Relaxed structures: Ag(111) on PbF2(111) (fluorite structure)

The metal film is strained to fit the substrate, and the learned potential PET-MAD placed it. DFT then relaxed the substrate's upper half and the film's two nearest planes, with the rest of the film rigid.

The substrate's slab alone (24 F and 12 Pb atoms), relaxed in r2SCAN+rVV10:
36
Lattice="8.3307 0 0 4.1654 7.2146 0 0 0 29.0565" pbc="T T F"
F 4.164 2.404 5.5
F 8.329 2.404 5.5
F 6.247 6.011 5.5
F 10.412 6.011 5.5
Pb 2.078 1.2 6.155
Pb 6.244 1.2 6.155
Pb 4.161 4.807 6.155
Pb 8.326 4.807 6.155
F 2.082 3.606 7.05
F 6.247 3.606 7.05
F 4.164 7.213 7.05
F 8.329 7.213 7.05
F 2.081 1.201 8.611
F 6.246 1.201 8.611
F 4.163 4.808 8.611
F 8.329 4.808 8.611
Pb 0 0 9.525
Pb 4.165 0 9.525
Pb 2.083 3.607 9.525
Pb 6.248 3.607 9.525
F 4.163 2.403 10.438
F 8.329 2.403 10.438
F 6.246 6.011 10.438
F 10.411 6.011 10.438
F 6.245 3.604 11.998
F 10.411 3.604 11.998
F 8.328 7.212 11.998
F 12.493 7.212 11.998
Pb 4.162 2.403 12.892
Pb 8.327 2.403 12.892
Pb 6.244 6.01 12.892
Pb 10.409 6.01 12.892
F 2.079 1.199 13.55
F 6.245 1.199 13.55
F 4.162 4.807 13.55
F 8.327 4.807 13.55

The strained film alone (36 Ag atoms), relaxed in r2SCAN+rVV10:
36
Lattice="8.3307 0 0 4.1654 7.2146 0 0 0 29.0565" pbc="T T F"
Ag 1.468 1.439 15.62
Ag 4.245 1.439 15.62
Ag 7.022 1.439 15.62
Ag 2.857 3.844 15.62
Ag 5.633 3.844 15.62
Ag 8.41 3.844 15.62
Ag 4.245 6.249 15.62
Ag 7.022 6.249 15.62
Ag 9.799 6.249 15.62
Ag 2.862 2.243 18.05
Ag 5.639 2.243 18.05
Ag 8.416 2.243 18.05
Ag 4.251 4.648 18.05
Ag 7.027 4.648 18.05
Ag 9.804 4.648 18.05
Ag 5.639 7.053 18.05
Ag 8.416 7.053 18.05
Ag 11.193 7.053 18.05
Ag 2.869 0.645 20.463
Ag 5.646 0.645 20.463
Ag 8.423 0.645 20.463
Ag 4.258 3.05 20.463
Ag 7.034 3.05 20.463
Ag 9.811 3.05 20.463
Ag 5.646 5.454 20.463
Ag 8.423 5.454 20.463
Ag 11.2 5.454 20.463
Ag 1.481 1.446 22.816
Ag 4.258 1.446 22.816
Ag 7.034 1.446 22.816
Ag 2.869 3.851 22.816
Ag 5.646 3.851 22.816
Ag 8.423 3.851 22.816
Ag 4.257 6.256 22.816
Ag 7.034 6.256 22.816
Ag 9.811 6.256 22.816
